Relaxed structures from a DFT study of the etch step (*O)SiF3 + H2(g) → *OH + SiHF3(g) (H2 breaking the last Si-O back bond; once the site has reacted with 1 HF) on α-quartz SiO2(0001) with 9.7 geminal silanols per nm²

They can include metastable forms, forms that only their symmetry keeps from distorting, and reference structures, such as a clean host or a free molecule. Many lattices were held, and may come from another functional. Learned potentials proposed many of the starting structures, and made any amorphous part.

A slab (3 F, 29 H, 82 O and 35 Si atoms), relaxed in r2SCAN+rVV10 with the first 56 atoms held:
149
Lattice="12.8783 0 0 -6.4392 11.153 0 0 0 25" pbc="T T F"
O 4.898 0.035 6
H 0.004 0.703 6.009
O 0.299 1.628 6
H 8.283 2.296 6.009
O 8.578 3.221 6
H 3.683 3.89 6.009
O 3.978 4.815 6
H -0.916 5.483 6.009
O -0.621 6.408 6
H 7.363 7.076 6.009
O 7.658 8.001 6
H 2.764 8.669 6.009
O 3.058 9.595 6
H -1.836 10.263 6.009
H 6.634 0.006 6.192
H 2.035 1.599 6.192
H 10.314 3.192 6.192
H 5.714 4.786 6.192
H 1.115 6.379 6.192
H -3.484 7.972 6.192
H 4.794 9.565 6.192
O 7.541 0.274 6.441
O 2.942 1.867 6.441
O -1.658 3.46 6.441
O 6.621 5.053 6.441
O 2.022 6.647 6.441
O -2.578 8.24 6.441
O 5.701 9.833 6.441
Si 4.106 0.968 7.098
Si -0.493 2.562 7.098
Si 7.786 4.155 7.098
Si 3.187 5.748 7.098
Si -1.413 7.341 7.098
Si 6.866 8.935 7.098
Si 2.267 10.528 7.098
O 9.677 0.513 7.697
O 5.077 2.107 7.697
O 0.478 3.7 7.697
O 8.757 5.293 7.697
O 4.157 6.887 7.697
O -0.442 8.48 7.697
O -5.042 10.073 7.697
O -0.869 1.538 8.291
O 7.41 3.131 8.291
O 2.81 4.724 8.291
O -1.789 6.317 8.291
O 6.49 7.911 8.291
O 1.891 9.504 8.291
O -2.709 11.097 8.291
Si 10.744 0.739 8.89
Si 6.144 2.333 8.89
Si 1.545 3.926 8.89
Si -3.054 5.519 8.89
Si 5.225 7.113 8.89
Si 0.625 8.706 8.89
Si -3.974 10.299 8.89
O 6.608 0.91 9.489
O 2.058 2.53 9.53
O 10.309 4.102 9.477
O 5.707 5.696 9.482
O 1.095 7.296 9.512
O -3.476 8.886 9.473
O 4.794 10.463 9.451
O 10.043 1.565 10.083
O 5.482 3.165 10.105
O 0.855 4.77 10.085
O 9.14 6.38 10.095
O 4.481 7.926 10.062
O -0.065 9.543 10.094
O -4.644 11.143 10.09
Si 4.429 9.427 10.636
Si 1.753 1.471 10.721
Si 9.998 3.062 10.675
Si 5.432 4.665 10.694
Si 0.838 6.251 10.72
Si -3.743 7.882 10.713
Si -0.122 11.033 10.699
O 2.949 9.707 11.216
O 0.27 1.71 11.312
O 8.529 3.298 11.295
O 4.862 0.094 11.372
O 3.973 4.842 11.359
O -0.589 6.456 11.444
O 7.727 8.223 11.43
O -1.773 3.272 11.829
O 6.563 4.931 11.82
O 1.989 6.464 11.84
O -2.564 8.1 11.798
O 5.488 9.594 11.821
O 7.417 0.123 11.863
O 2.847 1.649 11.916
Si -0.449 2.605 12.447
Si 7.875 4.234 12.442
Si 2.333 10.6 12.413
Si 4.169 0.968 12.535
Si 3.275 5.752 12.498
Si -1.321 7.397 12.538
Si 6.861 9.087 12.495
O 9.827 0.558 12.91
O 0.587 3.741 12.934
O 8.969 5.299 12.953
O 4.339 6.825 13.037
O -5.194 10.399 12.966
O 5.198 2.072 13.113
O -0.275 8.497 13.103
H -5.675 10.905 13.636
O -0.822 1.698 13.737
O 7.449 3.354 13.724
O 2.008 9.677 13.7
O 3.824 0.003 13.815
O 2.816 4.852 13.77
O -1.822 6.58 13.837
O 6.477 8.176 13.771
H -3.655 8.694 13.937
Si 10.77 0.82 14.212
Si 1.492 4.061 14.234
Si 6.243 2.457 14.297
Si -2.997 5.549 14.282
Si 5.288 7.228 14.293
Si 0.792 8.797 14.283
H -3.886 8.309 14.529
O -2.099 4.285 14.787
O 5.017 10.672 14.847
O 7.032 1.222 14.98
O 2.063 2.726 14.977
O 6.087 5.997 14.976
O 1.492 7.504 14.951
H 10.363 3.455 15.102
H 1.045 6.643 15.12
H 4.597 9.826 15.099
H 6.697 0.329 15.203
H -0.369 4.807 15.18
O 0.596 4.988 15.239
H 5.698 5.126 15.195
H 8.945 1.578 15.266
O 9.908 1.734 15.261
H 7.986 6.135 15.327
H 3.398 7.839 15.318
O 4.346 8.067 15.338
Si -3.04 11.073 15.336
O 5.444 3.414 15.361
O 0.095 9.768 15.41
H 1.422 2.197 15.464
O 8.948 6.097 15.475
F 1.855 0.027 15.608
H 4.57 3.114 15.635
H -0.673 9.431 15.886
F -2.557 9.739 16.024
F 4.105 1.056 16.175

A slab (3 F, 29 H, 82 O and 35 Si atoms), relaxed in r2SCAN+rVV10 with the first 56 atoms held:
149
Lattice="12.8783 0 0 -6.4392 11.153 0 0 0 25" pbc="T T F"
O 4.898 0.035 6
H 0.004 0.703 6.009
O 0.299 1.628 6
H 8.283 2.296 6.009
O 8.578 3.221 6
H 3.683 3.89 6.009
O 3.978 4.815 6
H -0.916 5.483 6.009
O -0.621 6.408 6
H 7.363 7.076 6.009
O 7.658 8.001 6
H 2.764 8.669 6.009
O 3.058 9.595 6
H -1.836 10.263 6.009
H 6.634 0.006 6.192
H 2.035 1.599 6.192
H 10.314 3.192 6.192
H 5.714 4.786 6.192
H 1.115 6.379 6.192
H -3.484 7.972 6.192
H 4.794 9.565 6.192
O 7.541 0.274 6.441
O 2.942 1.867 6.441
O -1.658 3.46 6.441
O 6.621 5.053 6.441
O 2.022 6.647 6.441
O -2.578 8.24 6.441
O 5.701 9.833 6.441
Si 4.106 0.968 7.098
Si -0.493 2.562 7.098
Si 7.786 4.155 7.098
Si 3.187 5.748 7.098
Si -1.413 7.341 7.098
Si 6.866 8.935 7.098
Si 2.267 10.528 7.098
O 9.677 0.513 7.697
O 5.077 2.107 7.697
O 0.478 3.7 7.697
O 8.757 5.293 7.697
O 4.157 6.887 7.697
O -0.442 8.48 7.697
O -5.042 10.073 7.697
O -0.869 1.538 8.291
O 7.41 3.131 8.291
O 2.81 4.724 8.291
O -1.789 6.317 8.291
O 6.49 7.911 8.291
O 1.891 9.504 8.291
O -2.709 11.097 8.291
Si 10.744 0.739 8.89
Si 6.144 2.333 8.89
Si 1.545 3.926 8.89
Si -3.054 5.519 8.89
Si 5.225 7.113 8.89
Si 0.625 8.706 8.89
Si -3.974 10.299 8.89
O 6.708 0.915 9.415
O 2.045 2.528 9.547
O 10.289 4.115 9.521
O 5.685 5.687 9.48
O 1.07 7.281 9.488
O -3.472 8.891 9.482
O 4.795 10.47 9.471
O 10.061 1.576 10.088
O 5.473 3.143 10.113
O 0.841 4.756 10.082
O 9.149 6.393 10.106
O 4.5 7.937 10.07
O -0.06 9.544 10.085
O -4.663 11.129 10.092
Si -0.092 11.061 10.618
Si 1.718 1.461 10.725
Si 9.999 3.061 10.719
Si 5.404 4.653 10.692
Si 0.81 6.242 10.696
Si -3.73 7.889 10.718
Si 4.437 9.434 10.659
O 4.851 0.227 11.115
O 2.96 9.708 11.247
O 0.238 1.683 11.326
O 8.526 3.256 11.346
O 3.938 4.826 11.347
O -0.627 6.417 11.413
O 7.784 8.273 11.494
O 7.373 0.107 11.847
O 6.543 4.908 11.805
O 1.958 6.483 11.8
O -2.528 8.133 11.796
O 5.523 9.599 11.835
O -1.755 3.275 11.865
O 2.789 1.563 11.95
Si 4.09 0.743 12.437
Si 2.286 10.594 12.425
Si -0.458 2.557 12.502
Si 7.773 4.121 12.495
Si 3.237 5.769 12.467
Si -1.328 7.322 12.549
Si 6.818 8.995 12.571
H -2.586 9.676 12.654
O 9.741 0.585 12.919
O 4.303 6.852 12.971
O 0.635 3.597 13.06
O 8.833 5.157 13.112
O -0.296 8.413 13.131
O -2.703 10.474 13.217
O -5.34 10.314 13.28
O 5.015 1.628 13.38
O 7.193 3.165 13.646
O -0.874 1.604 13.741
O 1.945 9.68 13.705
H -6.016 10.896 13.68
O 2.773 4.937 13.765
O -1.912 6.492 13.783
O 6.454 8.002 13.764
H -3.82 8.637 14.126
Si 10.69 0.777 14.232
Si 1.518 4.09 14.329
Si 5.211 7.125 14.296
Si 0.734 8.811 14.328
Si 6.078 2.289 14.413
Si -3.056 5.489 14.359
Si -3.916 9.95 14.785
O 4.922 10.582 14.774
F 2.439 0.443 14.891
O -2.127 4.252 14.87
O 5.944 5.847 14.945
O 1.482 7.557 15.016
H 4.529 9.749 15.104
O 6.98 1.215 15.213
H 2.036 2.016 15.211
O 2.225 2.967 15.243
H 10.354 3.426 15.212
H -0.373 4.837 15.243
H 5.529 4.998 15.202
O 0.575 5.083 15.218
H 1.039 6.694 15.196
O 9.866 1.679 15.31
H 3.338 7.797 15.321
O 4.296 7.995 15.33
H 6.698 0.282 15.369
H 8.9 1.532 15.361
H 4.231 3.126 15.391
O 5.194 3.282 15.36
H 8.021 6.248 15.439
O -0.03 9.782 15.383
O 8.971 6.117 15.568
H -0.985 9.667 15.568
F -5.099 9.667 15.831
F -2.604 9.822 15.765

A slab (3 F, 29 H, 82 O and 35 Si atoms), relaxed in r2SCAN+rVV10 with the first 56 atoms held:
149
Lattice="12.8783 0 0 -6.4392 11.153 0 0 0 25" pbc="T T F"
O 4.898 0.035 6
H 0.004 0.703 6.009
O 0.299 1.628 6
H 8.283 2.296 6.009
O 8.578 3.221 6
H 3.683 3.89 6.009
O 3.978 4.815 6
H -0.916 5.483 6.009
O -0.621 6.408 6
H 7.363 7.076 6.009
O 7.658 8.001 6
H 2.764 8.669 6.009
O 3.058 9.595 6
H -1.836 10.263 6.009
H 6.634 0.006 6.192
H 2.035 1.599 6.192
H 10.314 3.192 6.192
H 5.714 4.786 6.192
H 1.115 6.379 6.192
H -3.484 7.972 6.192
H 4.794 9.565 6.192
O 7.541 0.274 6.441
O 2.942 1.867 6.441
O -1.658 3.46 6.441
O 6.621 5.053 6.441
O 2.022 6.647 6.441
O -2.578 8.24 6.441
O 5.701 9.833 6.441
Si 4.106 0.968 7.098
Si -0.493 2.562 7.098
Si 7.786 4.155 7.098
Si 3.187 5.748 7.098
Si -1.413 7.341 7.098
Si 6.866 8.935 7.098
Si 2.267 10.528 7.098
O 9.677 0.513 7.697
O 5.077 2.107 7.697
O 0.478 3.7 7.697
O 8.757 5.293 7.697
O 4.157 6.887 7.697
O -0.442 8.48 7.697
O -5.042 10.073 7.697
O -0.869 1.538 8.291
O 7.41 3.131 8.291
O 2.81 4.724 8.291
O -1.789 6.317 8.291
O 6.49 7.911 8.291
O 1.891 9.504 8.291
O -2.709 11.097 8.291
Si 10.744 0.739 8.89
Si 6.144 2.333 8.89
Si 1.545 3.926 8.89
Si -3.054 5.519 8.89
Si 5.225 7.113 8.89
Si 0.625 8.706 8.89
Si -3.974 10.299 8.89
O 6.66 0.914 9.458
O 2.045 2.518 9.5
O 10.298 4.109 9.503
O 5.706 5.697 9.489
O 1.086 7.289 9.506
O -3.483 8.886 9.482
O 4.785 10.469 9.478
O 10.05 1.572 10.085
O 5.478 3.16 10.104
O 0.855 4.762 10.092
O 9.136 6.382 10.094
O 4.491 7.931 10.069
O -0.061 9.541 10.088
O -4.654 11.134 10.092
Si 1.749 1.474 10.701
Si 9.999 3.061 10.699
Si 5.427 4.658 10.695
Si 0.824 6.25 10.717
Si -3.75 7.879 10.716
Si 4.421 9.426 10.657
Si -0.121 11.045 10.662
O 4.837 0.144 11.23
O 0.265 1.696 11.305
O 8.535 3.275 11.343
O 2.942 9.681 11.251
O 3.963 4.843 11.351
O -0.61 6.454 11.435
O 7.719 8.215 11.442
O -1.758 3.27 11.845
O 6.555 4.91 11.827
O 1.974 6.469 11.835
O -2.596 8.096 11.826
O 5.486 9.59 11.85
O 7.393 0.107 11.856
O 2.844 1.672 11.877
Si 2.298 10.584 12.43
Si 4.148 0.914 12.479
Si -0.441 2.579 12.458
Si 7.846 4.199 12.481
Si 3.265 5.76 12.485
Si -1.335 7.393 12.538
Si 6.839 9.038 12.517
O 9.8 0.543 12.914
O 0.617 3.673 12.987
O 8.932 5.27 13.002
O 4.338 6.835 13.012
O 5.214 1.962 13.086
O -0.285 8.484 13.094
O -5.21 10.34 13.063
H -3.578 10.644 13.493
H -5.764 10.914 13.617
O -0.828 1.644 13.726
O 1.961 9.689 13.734
O -2.698 11.042 13.661
O 7.385 3.33 13.758
O 2.817 4.883 13.772
O -1.84 6.578 13.84
O 6.486 8.118 13.797
Si 10.748 0.795 14.212
Si 6.182 2.399 14.304
Si 1.544 4.023 14.265
Si -3.009 5.551 14.303
Si 5.265 7.183 14.3
Si 0.739 8.804 14.307
H -3.859 8.754 14.711
O -2.128 4.286 14.828
O 4.994 10.636 14.835
O 6.999 1.209 15.036
O 2.266 2.746 14.976
O 6.034 5.929 14.974
O 1.461 7.515 14.969
H 10.337 3.445 15.116
H 4.565 9.8 15.101
H 6.646 0.316 15.236
H -0.329 4.737 15.23
H 5.621 5.067 15.188
H 1.03 6.654 15.154
H 8.932 1.562 15.275
O 9.897 1.716 15.261
H 4.319 3.117 15.307
O 5.272 3.307 15.323
O 0.634 4.917 15.285
H 3.378 7.819 15.316
O 4.33 8.033 15.337
H 1.765 2.05 15.412
H 7.996 6.139 15.383
O 0.002 9.758 15.414
O 8.964 6.195 15.477
H -0.841 9.5 15.808
F -4.551 10.836 15.947
Si -3.997 9.354 16.018
F -2.568 9.436 16.708
F 7.919 8.571 16.975

A slab (3 F, 29 H, 82 O and 35 Si atoms), relaxed in r2SCAN+rVV10 with the first 56 atoms held:
149
Lattice="12.8783 0 0 -6.4392 11.153 0 0 0 25" pbc="T T F"
O 4.898 0.035 6
H 0.004 0.703 6.009
O 0.299 1.628 6
H 8.283 2.296 6.009
O 8.578 3.221 6
H 3.683 3.89 6.009
O 3.978 4.815 6
H -0.916 5.483 6.009
O -0.621 6.408 6
H 7.363 7.076 6.009
O 7.658 8.001 6
H 2.764 8.669 6.009
O 3.058 9.595 6
H -1.836 10.263 6.009
H 6.634 0.006 6.192
H 2.035 1.599 6.192
H 10.314 3.192 6.192
H 5.714 4.786 6.192
H 1.115 6.379 6.192
H -3.484 7.972 6.192
H 4.794 9.565 6.192
O 7.541 0.274 6.441
O 2.942 1.867 6.441
O -1.658 3.46 6.441
O 6.621 5.053 6.441
O 2.022 6.647 6.441
O -2.578 8.24 6.441
O 5.701 9.833 6.441
Si 4.106 0.968 7.098
Si -0.493 2.562 7.098
Si 7.786 4.155 7.098
Si 3.187 5.748 7.098
Si -1.413 7.341 7.098
Si 6.866 8.935 7.098
Si 2.267 10.528 7.098
O 9.677 0.513 7.697
O 5.077 2.107 7.697
O 0.478 3.7 7.697
O 8.757 5.293 7.697
O 4.157 6.887 7.697
O -0.442 8.48 7.697
O -5.042 10.073 7.697
O -0.869 1.538 8.291
O 7.41 3.131 8.291
O 2.81 4.724 8.291
O -1.789 6.317 8.291
O 6.49 7.911 8.291
O 1.891 9.504 8.291
O -2.709 11.097 8.291
Si 10.744 0.739 8.89
Si 6.144 2.333 8.89
Si 1.545 3.926 8.89
Si -3.054 5.519 8.89
Si 5.225 7.113 8.89
Si 0.625 8.706 8.89
Si -3.974 10.299 8.89
O 6.627 0.911 9.479
O 2.049 2.523 9.514
O 10.297 4.106 9.499
O 5.705 5.694 9.479
O 1.09 7.289 9.5
O -3.48 8.888 9.481
O 4.799 10.469 9.464
O 10.049 1.569 10.086
O 5.477 3.163 10.102
O 0.855 4.765 10.09
O 9.142 6.385 10.095
O 4.499 7.931 10.071
O -0.067 9.536 10.09
O -4.655 11.138 10.087
Si 1.74 1.47 10.704
Si 9.997 3.06 10.697
Si 5.433 4.662 10.692
Si 0.831 6.253 10.714
Si -3.74 7.882 10.72
Si 4.442 9.431 10.65
Si -0.128 11.032 10.681
O 2.959 9.699 11.226
O 4.836 0.1 11.299
O 0.259 1.692 11.307
O 8.534 3.276 11.34
O 3.971 4.845 11.352
O -0.593 6.463 11.445
O 7.733 8.214 11.45
O -1.759 3.27 11.843
O 6.567 4.925 11.812
O 1.986 6.477 11.825
O -2.572 8.104 11.812
O 5.508 9.606 11.838
O 7.395 0.096 11.863
O 2.828 1.654 11.897
Si 2.313 10.581 12.417
Si 4.157 0.957 12.484
Si -0.447 2.579 12.46
Si 7.857 4.219 12.471
Si 3.276 5.771 12.48
Si -1.33 7.394 12.547
Si 6.863 9.058 12.52
O 9.794 0.552 12.912
O 5.207 2.047 13.039
O 0.619 3.669 12.981
O 8.953 5.281 12.984
O 4.343 6.848 13.005
O -5.196 10.379 13.032
O -0.295 8.496 13.124
H -5.801 11.028 13.424
O -0.824 1.627 13.719
O 1.999 9.649 13.699
O -2.618 11.144 13.742
O 7.389 3.362 13.754
O 2.819 4.891 13.763
O -1.83 6.565 13.834
O 6.485 8.14 13.789
Si 10.74 0.795 14.214
Si 6.182 2.431 14.281
Si 1.543 4.038 14.256
Si -2.99 5.529 14.298
Si 5.274 7.201 14.29
Si 0.779 8.786 14.302
F -3.659 8.875 14.626
O -2.079 4.266 14.784
Si -3.408 10.397 14.893
O 4.956 10.636 14.853
O 6.99 1.216 14.973
O 2.26 2.763 14.98
O 6.045 5.944 14.954
O 1.479 7.485 14.958
H 10.379 3.44 15.106
H 1.035 6.627 15.138
H 4.533 9.793 15.103
H 6.656 0.323 15.203
H -0.337 4.747 15.205
H 5.631 5.091 15.19
H 8.93 1.599 15.256
O 9.897 1.738 15.251
H 4.318 3.141 15.303
O 5.274 3.308 15.326
O 0.627 4.929 15.271
H 3.381 7.798 15.314
O 4.329 8.029 15.337
H 1.728 2.083 15.407
H 8.024 6.166 15.355
O 0.109 9.77 15.425
F 1.772 0.014 15.457
O 8.976 6.057 15.515
H -0.676 9.502 15.916
F -2.444 10.383 16.159
H -1.765 7.453 16.634
H -1.081 7.462 16.933

A slab (3 F, 29 H, 82 O and 35 Si atoms), relaxed in r2SCAN+rVV10 with the first 56 atoms held:
149
Lattice="12.8783 0 0 -6.4392 11.153 0 0 0 25" pbc="T T F"
O 4.898 0.035 6
H 0.004 0.703 6.009
O 0.299 1.628 6
H 8.283 2.296 6.009
O 8.578 3.221 6
H 3.683 3.89 6.009
O 3.978 4.815 6
H -0.916 5.483 6.009
O -0.621 6.408 6
H 7.363 7.076 6.009
O 7.658 8.001 6
H 2.764 8.669 6.009
O 3.058 9.595 6
H -1.836 10.263 6.009
H 6.634 0.006 6.192
H 2.035 1.599 6.192
H 10.314 3.192 6.192
H 5.714 4.786 6.192
H 1.115 6.379 6.192
H -3.484 7.972 6.192
H 4.794 9.565 6.192
O 7.541 0.274 6.441
O 2.942 1.867 6.441
O -1.658 3.46 6.441
O 6.621 5.053 6.441
O 2.022 6.647 6.441
O -2.578 8.24 6.441
O 5.701 9.833 6.441
Si 4.106 0.968 7.098
Si -0.493 2.562 7.098
Si 7.786 4.155 7.098
Si 3.187 5.748 7.098
Si -1.413 7.341 7.098
Si 6.866 8.935 7.098
Si 2.267 10.528 7.098
O 9.677 0.513 7.697
O 5.077 2.107 7.697
O 0.478 3.7 7.697
O 8.757 5.293 7.697
O 4.157 6.887 7.697
O -0.442 8.48 7.697
O -5.042 10.073 7.697
O -0.869 1.538 8.291
O 7.41 3.131 8.291
O 2.81 4.724 8.291
O -1.789 6.317 8.291
O 6.49 7.911 8.291
O 1.891 9.504 8.291
O -2.709 11.097 8.291
Si 10.744 0.739 8.89
Si 6.144 2.333 8.89
Si 1.545 3.926 8.89
Si -3.054 5.519 8.89
Si 5.225 7.113 8.89
Si 0.625 8.706 8.89
Si -3.974 10.299 8.89
O 6.626 0.911 9.481
O 2.05 2.523 9.513
O 10.298 4.106 9.499
O 5.706 5.694 9.479
O 1.087 7.289 9.504
O -3.478 8.888 9.479
O 4.798 10.469 9.462
O 10.049 1.569 10.086
O 5.478 3.163 10.102
O 0.856 4.765 10.091
O 9.141 6.385 10.094
O 4.5 7.932 10.072
O -0.067 9.537 10.089
O -4.655 11.137 10.088
Si 4.442 9.432 10.649
Si 1.741 1.47 10.703
Si 9.997 3.06 10.696
Si 5.434 4.663 10.692
Si 0.832 6.252 10.718
Si -3.737 7.882 10.717
Si -0.128 11.031 10.682
O 2.96 9.7 11.227
O 4.835 0.098 11.3
O 0.259 1.693 11.305
O 8.533 3.275 11.338
O 3.973 4.846 11.354
O 7.738 8.219 11.448
O -0.589 6.457 11.454
O -1.761 3.268 11.843
O 6.568 4.927 11.813
O 1.99 6.477 11.826
O -2.566 8.102 11.807
O 5.51 9.609 11.835
O 7.395 0.095 11.864
O 2.829 1.655 11.896
Si 2.314 10.581 12.419
Si 4.156 0.956 12.485
Si -0.447 2.579 12.458
Si 7.859 4.22 12.471
Si 3.277 5.768 12.483
Si 6.864 9.059 12.517
Si -1.33 7.393 12.551
O 9.793 0.553 12.914
O 5.208 2.045 13.039
O 0.618 3.669 12.98
O 8.958 5.28 12.981
O 4.342 6.844 13.014
O -5.199 10.385 13.032
O -0.296 8.498 13.126
H -5.81 11.034 13.417
O -0.822 1.624 13.716
O 2.001 9.65 13.702
O -2.623 11.146 13.745
O 7.39 3.362 13.754
O 2.82 4.884 13.764
O -1.834 6.572 13.843
O 6.487 8.139 13.782
Si 10.742 0.794 14.215
Si 6.184 2.43 14.279
Si 1.542 4.034 14.255
Si -2.994 5.533 14.302
Si 5.28 7.201 14.294
Si 0.78 8.786 14.303
F -3.672 8.847 14.538
O -2.079 4.271 14.787
Si -3.432 10.361 14.858
O 4.96 10.635 14.851
O 6.995 1.216 14.972
O 2.255 2.756 14.978
O 6.051 5.944 14.958
O 1.484 7.483 14.951
H 10.381 3.446 15.112
H 1.041 6.627 15.139
H 4.538 9.789 15.1
H 6.666 0.32 15.198
H -0.337 4.745 15.204
H 5.636 5.09 15.19
H 8.936 1.599 15.26
O 9.903 1.736 15.255
H 4.322 3.138 15.305
O 5.277 3.308 15.324
O 0.627 4.927 15.27
H 8.005 6.139 15.346
H 3.391 7.803 15.32
O 4.338 8.034 15.341
H 1.722 2.076 15.405
O 0.109 9.762 15.431
O 8.959 6.055 15.511
F -4.672 11.135 15.457
H -0.728 9.545 15.857
F -2.465 10.289 16.125
H 7.571 8.224 16.754
H 7.032 8.729 16.86

A slab (3 F, 29 H, 82 O and 35 Si atoms), relaxed in r2SCAN+rVV10 with the first 56 atoms held:
149
Lattice="12.8783 0 0 -6.4392 11.153 0 0 0 25" pbc="T T F"
O 4.898 0.035 6
H 0.004 0.703 6.009
O 0.299 1.628 6
H 8.283 2.296 6.009
O 8.578 3.221 6
H 3.683 3.89 6.009
O 3.978 4.815 6
H -0.916 5.483 6.009
O -0.621 6.408 6
H 7.363 7.076 6.009
O 7.658 8.001 6
H 2.764 8.669 6.009
O 3.058 9.595 6
H -1.836 10.263 6.009
H 6.634 0.006 6.192
H 2.035 1.599 6.192
H 10.314 3.192 6.192
H 5.714 4.786 6.192
H 1.115 6.379 6.192
H -3.484 7.972 6.192
H 4.794 9.565 6.192
O 7.541 0.274 6.441
O 2.942 1.867 6.441
O -1.658 3.46 6.441
O 6.621 5.053 6.441
O 2.022 6.647 6.441
O -2.578 8.24 6.441
O 5.701 9.833 6.441
Si 4.106 0.968 7.098
Si -0.493 2.562 7.098
Si 7.786 4.155 7.098
Si 3.187 5.748 7.098
Si -1.413 7.341 7.098
Si 6.866 8.935 7.098
Si 2.267 10.528 7.098
O 9.677 0.513 7.697
O 5.077 2.107 7.697
O 0.478 3.7 7.697
O 8.757 5.293 7.697
O 4.157 6.887 7.697
O -0.442 8.48 7.697
O -5.042 10.073 7.697
O -0.869 1.538 8.291
O 7.41 3.131 8.291
O 2.81 4.724 8.291
O -1.789 6.317 8.291
O 6.49 7.911 8.291
O 1.891 9.504 8.291
O -2.709 11.097 8.291
Si 10.744 0.739 8.89
Si 6.144 2.333 8.89
Si 1.545 3.926 8.89
Si -3.054 5.519 8.89
Si 5.225 7.113 8.89
Si 0.625 8.706 8.89
Si -3.974 10.299 8.89
O 6.628 0.911 9.479
O 2.05 2.523 9.512
O 10.298 4.106 9.499
O 5.707 5.694 9.478
O 1.087 7.288 9.502
O -3.48 8.888 9.481
O 4.798 10.468 9.462
O 10.049 1.569 10.086
O 5.479 3.163 10.103
O 0.855 4.764 10.091
O 9.141 6.385 10.094
O 4.5 7.932 10.072
O -0.067 9.536 10.09
O -4.655 11.137 10.087
Si 4.443 9.432 10.65
Si 1.74 1.471 10.702
Si 9.997 3.06 10.697
Si 5.435 4.663 10.692
Si 0.83 6.252 10.716
Si -3.738 7.882 10.719
Si -0.128 11.031 10.681
O 2.961 9.699 11.228
O 4.835 0.1 11.296
O 0.259 1.693 11.303
O 8.534 3.277 11.339
O 3.973 4.848 11.35
O -0.592 6.459 11.451
O 7.736 8.217 11.452
O -1.759 3.27 11.843
O 6.569 4.927 11.813
O 1.987 6.478 11.824
O -2.569 8.102 11.81
O 5.512 9.611 11.835
O 7.394 0.094 11.864
O 2.828 1.654 11.895
Si 2.313 10.581 12.419
Si 4.154 0.952 12.483
Si -0.446 2.579 12.458
Si 7.859 4.219 12.473
Si 3.276 5.771 12.479
Si 6.863 9.058 12.52
Si -1.331 7.392 12.55
O 9.791 0.554 12.915
O 5.204 2.038 13.044
O 0.621 3.668 12.978
O 8.957 5.278 12.987
O 4.34 6.849 13.007
O -5.2 10.383 13.038
O -0.298 8.498 13.125
H -5.811 11.038 13.415
O -0.822 1.623 13.714
O 2 9.648 13.701
O -2.627 11.132 13.735
O 7.388 3.358 13.752
O 2.821 4.886 13.759
O -1.831 6.569 13.842
O 6.483 8.139 13.786
Si 10.743 0.792 14.214
Si 6.182 2.427 14.281
Si 1.549 4.028 14.252
Si -2.989 5.528 14.304
Si 5.275 7.199 14.29
Si 0.78 8.783 14.302
F -3.69 8.84 14.554
O -2.072 4.265 14.783
O 4.963 10.63 14.842
O 1.485 7.477 14.943
Si -3.437 10.356 14.854
O 6.994 1.214 14.975
O 2.275 2.749 14.961
O 6.045 5.941 14.952
H 10.387 3.442 15.111
H 1.041 6.624 15.139
H 4.54 9.789 15.102
H 6.666 0.317 15.2
H -0.33 4.728 15.207
H 5.631 5.088 15.188
H 8.94 1.595 15.264
O 9.907 1.731 15.258
H 4.32 3.135 15.308
O 5.277 3.305 15.327
O 0.635 4.908 15.278
H 3.386 7.799 15.318
O 4.333 8.029 15.34
H 1.759 2.088 15.435
H 8.021 6.152 15.36
O 0.112 9.756 15.434
O 8.972 6.042 15.521
F -4.673 11.129 15.463
H -0.731 9.541 15.852
F -2.46 10.289 16.116
H 3.288 1.459 17.688
H 2.705 1.894 17.849
